Relaxed structures: Na(110) on YOF(0001) (rhombohedral oxyfluoride structure)

The metal film is strained to fit the substrate, and the learned potential PET-MAD placed it. DFT then relaxed the substrate's upper half and the film's two nearest planes, with the rest of the film rigid.

The interface (36 F, 40 Na, 36 O and 36 Y atoms), relaxed in r2SCAN+rVV10:
148
Lattice="5.679 3.2788 0 -5.679 16.3939 0 0 0 33.6617" pbc="T T F"
F 1.892 3.277 5.5
F 5.678 3.277 5.5
F -0.001 6.556 5.5
F 3.785 6.556 5.5
F -1.894 9.835 5.5
F 1.892 9.835 5.5
F -3.787 13.114 5.5
F -0.001 13.114 5.5
F -1.894 16.393 5.5
Y 1.892 1.092 6.562
Y -0.001 4.37 6.562
Y 3.785 4.37 6.562
Y -1.894 7.649 6.562
Y 1.893 7.649 6.562
Y -0.001 10.928 6.562
Y -1.894 14.207 6.562
Y 1.892 14.207 6.562
Y -0.001 17.486 6.562
O -0.001 2.185 7.127
O 3.785 2.185 7.127
O 1.892 5.463 7.127
O -0.001 8.742 7.127
O 3.785 8.742 7.127
O -1.894 12.021 7.127
O 1.892 12.021 7.127
O -3.787 15.3 7.127
O -0.001 15.3 7.127
O 1.893 1.092 8.813
O 0 4.371 8.813
O 3.786 4.371 8.813
O -1.893 7.65 8.813
O 1.893 7.65 8.813
O -3.786 10.928 8.813
O 0 10.928 8.813
O -1.893 14.207 8.813
O 0 17.486 8.813
Y 0 2.185 9.375
Y 3.786 2.185 9.375
Y -1.893 5.464 9.375
Y 1.893 5.464 9.375
Y 0 8.743 9.375
Y -1.893 12.021 9.375
Y 1.893 12.021 9.375
Y -3.786 15.3 9.375
Y 0 15.3 9.375
F 0 0 10.426
F 1.893 3.279 10.426
F 0 6.558 10.426
F 3.786 6.558 10.426
F -1.893 9.836 10.426
F 1.893 9.836 10.426
F -3.786 13.115 10.426
F 0 13.115 10.426
F -1.893 16.394 10.426
F -0.005 2.189 11.794
F 3.781 2.187 11.79
F -1.893 5.464 11.794
F 1.888 5.465 11.797
F 0.006 8.742 11.792
F -1.889 12.022 11.786
F 1.9 12.021 11.789
F -3.787 15.3 11.786
F 0.002 15.3 11.785
Y 1.884 3.277 12.839
Y 5.673 3.277 12.83
Y 0.004 6.559 12.845
Y 3.78 6.558 12.843
Y -1.886 9.836 12.83
Y 1.902 9.836 12.838
Y -3.784 13.116 12.825
Y 0.005 13.118 12.824
Y -1.895 16.393 12.826
O -0.01 4.375 13.411
O 3.779 4.371 13.4
O -1.885 7.653 13.401
O 1.894 7.653 13.412
O -3.78 10.932 13.387
O 0.007 10.933 13.389
O -1.89 14.208 13.386
O -3.791 17.48 13.39
O -0.001 17.483 13.387
O 1.883 3.262 15.085
O 3.774 6.548 15.111
O 0.004 6.566 15.114
O -1.885 9.846 15.083
O 1.904 9.847 15.088
O -3.782 13.119 15.078
O 0.007 13.126 15.079
O -1.893 16.39 15.081
O -0.006 19.66 15.083
Y -3.778 10.938 15.639
Y 0.006 10.942 15.638
Y -1.889 14.211 15.64
Y -3.792 17.477 15.645
Y 0 17.482 15.642
Y -0.011 4.368 15.669
Y 3.774 4.358 15.655
Y -1.89 7.658 15.66
Y 1.897 7.661 15.679
F 0.004 2.146 16.727
F 1.864 5.383 16.739
F 0.031 8.812 16.739
F 3.776 8.751 16.747
F -1.884 12.04 16.72
F 1.908 12.05 16.725
F -3.783 15.291 16.726
F 0.008 15.305 16.725
F -1.897 18.559 16.727
Na -0.085 1.753 19.06
Na 1.628 4.651 19.055
Na 0.445 9.389 19.058
Na -1.784 12.161 19.067
Na 2.111 12.334 19.065
Na -3.758 15.205 19.075
Na 0.065 15.314 19.073
Na -1.893 18.342 19.072
Na -1.055 6.653 19.318
Na 3.15 7.358 19.427
Na 1.68 1.528 22.096
Na 3.392 4.498 22.096
Na -1.347 9.649 22.076
Na -3.577 12.3 22.117
Na 0.359 12.614 22.097
Na -1.824 15.268 22.12
Na -0.072 18.239 22.119
Na -0.561 4.147 22.201
Na 1.019 7.076 22.192
Na 2.636 9.995 22.158
Na -0.4 1.381 25.175
Na 1.303 4.332 25.175
Na -0.968 6.955 25.175
Na 3.007 7.283 25.175
Na -3.24 9.578 25.175
Na 0.736 9.906 25.175
Na -1.536 12.529 25.175
Na -3.808 15.152 25.175
Na 0.168 15.48 25.175
Na -2.104 18.103 25.175
Na 1.587 1.545 28.151
Na -0.684 4.168 28.151
Na 3.291 4.496 28.151
Na 1.019 7.119 28.151
Na -1.252 9.742 28.151
Na 2.723 10.07 28.151
Na -3.524 12.365 28.151
Na 0.452 12.693 28.151
Na -1.82 15.316 28.151
Na -0.116 18.267 28.151

The strained film alone (40 Na atoms), relaxed in r2SCAN+rVV10:
40
Lattice="5.679 3.2788 0 -5.679 16.3939 0 0 0 33.6617" pbc="T T F"
Na -0.327 1.387 19.083
Na 1.379 4.332 19.116
Na -1 6.838 19.143
Na 3.057 7.249 19.135
Na 0.661 9.754 19.103
Na -1.589 12.401 19.086
Na 2.371 12.699 19.078
Na -3.791 15.107 19.095
Na 0.151 15.388 19.089
Na -2.053 18.091 19.086
Na 1.616 1.518 22.117
Na -0.661 4.136 22.125
Na 3.326 4.469 22.119
Na 1.023 7.073 22.134
Na -1.285 9.678 22.118
Na 2.7 10.009 22.118
Na -3.539 12.311 22.12
Na 0.426 12.63 22.113
Na -1.818 15.271 22.122
Na -0.102 18.232 22.122
Na -0.4 1.381 25.175
Na 1.303 4.332 25.175
Na -0.968 6.955 25.175
Na 3.007 7.283 25.175
Na -3.24 9.578 25.175
Na 0.736 9.906 25.175
Na -1.536 12.529 25.175
Na -3.808 15.152 25.175
Na 0.168 15.48 25.175
Na -2.104 18.103 25.175
Na 1.587 1.545 28.151
Na -0.684 4.168 28.151
Na 3.291 4.496 28.151
Na 1.019 7.119 28.151
Na -1.252 9.742 28.151
Na 2.723 10.07 28.151
Na -3.524 12.365 28.151
Na 0.452 12.693 28.151
Na -1.82 15.316 28.151
Na -0.116 18.267 28.151

The substrate's slab alone (36 F, 36 O and 36 Y atoms), relaxed in r2SCAN+rVV10:
108
Lattice="5.679 3.2788 0 -5.679 16.3939 0 0 0 33.6617" pbc="T T F"
F 1.892 3.277 5.5
F 5.678 3.277 5.5
F -0.001 6.556 5.5
F 3.785 6.556 5.5
F -1.894 9.835 5.5
F 1.892 9.835 5.5
F -3.787 13.114 5.5
F -0.001 13.114 5.5
F -1.894 16.393 5.5
Y 1.892 1.092 6.562
Y -0.001 4.37 6.562
Y 3.785 4.37 6.562
Y -1.894 7.649 6.562
Y 1.893 7.649 6.562
Y -0.001 10.928 6.562
Y -1.894 14.207 6.562
Y 1.892 14.207 6.562
Y -0.001 17.486 6.562
O -0.001 2.185 7.127
O 3.785 2.185 7.127
O 1.892 5.463 7.127
O -0.001 8.742 7.127
O 3.785 8.742 7.127
O -1.894 12.021 7.127
O 1.892 12.021 7.127
O -3.787 15.3 7.127
O -0.001 15.3 7.127
O 1.893 1.092 8.813
O 0 4.371 8.813
O 3.786 4.371 8.813
O -1.893 7.65 8.813
O 1.893 7.65 8.813
O -3.786 10.928 8.813
O 0 10.928 8.813
O -1.893 14.207 8.813
O 0 17.486 8.813
Y 0 2.185 9.375
Y 3.786 2.185 9.375
Y -1.893 5.464 9.375
Y 1.893 5.464 9.375
Y 0 8.743 9.375
Y -1.893 12.021 9.375
Y 1.893 12.021 9.375
Y -3.786 15.3 9.375
Y 0 15.3 9.375
F 0 0 10.426
F 1.893 3.279 10.426
F 0 6.558 10.426
F 3.786 6.558 10.426
F -1.893 9.836 10.426
F 1.893 9.836 10.426
F -3.786 13.115 10.426
F 0 13.115 10.426
F -1.893 16.394 10.426
F 0 2.186 11.783
F 3.786 2.186 11.783
F -1.893 5.465 11.783
F 1.893 5.465 11.783
F 0 8.743 11.783
F -1.893 12.022 11.783
F 1.893 12.022 11.783
F -3.786 15.301 11.783
F 0 15.301 11.783
Y 0 -0.001 12.832
Y 1.893 3.278 12.832
Y 0 6.557 12.832
Y 3.786 6.557 12.832
Y -1.893 9.836 12.832
Y 1.893 9.836 12.832
Y -3.786 13.114 12.832
Y 0 13.114 12.832
Y -1.893 16.393 12.832
O 1.893 1.092 13.394
O -0.001 4.371 13.394
O 3.785 4.371 13.394
O -1.894 7.65 13.394
O 1.892 7.65 13.394
O -0.001 10.929 13.394
O -1.894 14.207 13.394
O 1.892 14.207 13.394
O -0.001 17.486 13.394
O 1.892 3.278 15.077
O 5.678 3.278 15.077
O -0.001 6.556 15.077
O 3.785 6.556 15.077
O -1.894 9.835 15.077
O 1.892 9.835 15.077
O -3.787 13.114 15.077
O -0.001 13.114 15.077
O -1.894 16.393 15.077
Y 1.892 1.092 15.643
Y -0.001 4.371 15.643
Y 3.785 4.371 15.643
Y -1.894 7.649 15.643
Y 1.892 7.649 15.643
Y -0.001 10.928 15.643
Y -1.894 14.207 15.643
Y 1.892 14.207 15.643
Y -0.001 17.486 15.643
F -0.001 2.185 16.704
F 3.785 2.185 16.704
F 1.892 5.464 16.704
F -0.001 8.742 16.704
F 3.785 8.742 16.704
F -1.894 12.021 16.704
F 1.892 12.021 16.704
F -3.787 15.3 16.704
F -0.001 15.3 16.704

The strained film alone (40 Na atoms), relaxed in r2SCAN+rVV10:
40
Lattice="5.679 3.2788 0 -5.679 16.3939 0 0 0 33.6617" pbc="T T F"
Na 0.988 4.451 18.85
Na 4.963 4.779 18.85
Na -1.284 7.074 18.85
Na 2.691 7.402 18.85
Na 0.42 10.025 18.85
Na -1.852 12.648 18.85
Na 2.123 12.976 18.85
Na -4.124 15.271 18.85
Na -0.148 15.599 18.85
Na -2.42 18.222 18.85
Na 1.266 1.662 21.871
Na -1.005 4.285 21.871
Na 2.97 4.613 21.871
Na 0.699 7.236 21.871
Na -1.573 9.859 21.871
Na 2.402 10.187 21.871
Na -3.845 12.482 21.871
Na 0.131 12.81 21.871
Na -2.141 15.433 21.871
Na -0.437 18.384 21.871
Na 0.985 4.448 24.933
Na 4.96 4.776 24.933
Na -1.287 7.071 24.933
Na 2.689 7.399 24.933
Na 0.417 10.022 24.933
Na -1.855 12.645 24.933
Na 2.121 12.973 24.933
Na -4.126 15.268 24.933
Na -0.151 15.596 24.933
Na -2.423 18.219 24.933
Na 1.269 1.661 27.909
Na -1.003 4.284 27.909
Na 2.973 4.612 27.909
Na 0.701 7.235 27.909
Na -1.571 9.858 27.909
Na 2.405 10.186 27.909
Na -3.842 12.481 27.909
Na 0.133 12.809 27.909
Na -2.139 15.432 27.909
Na -0.435 18.383 27.909
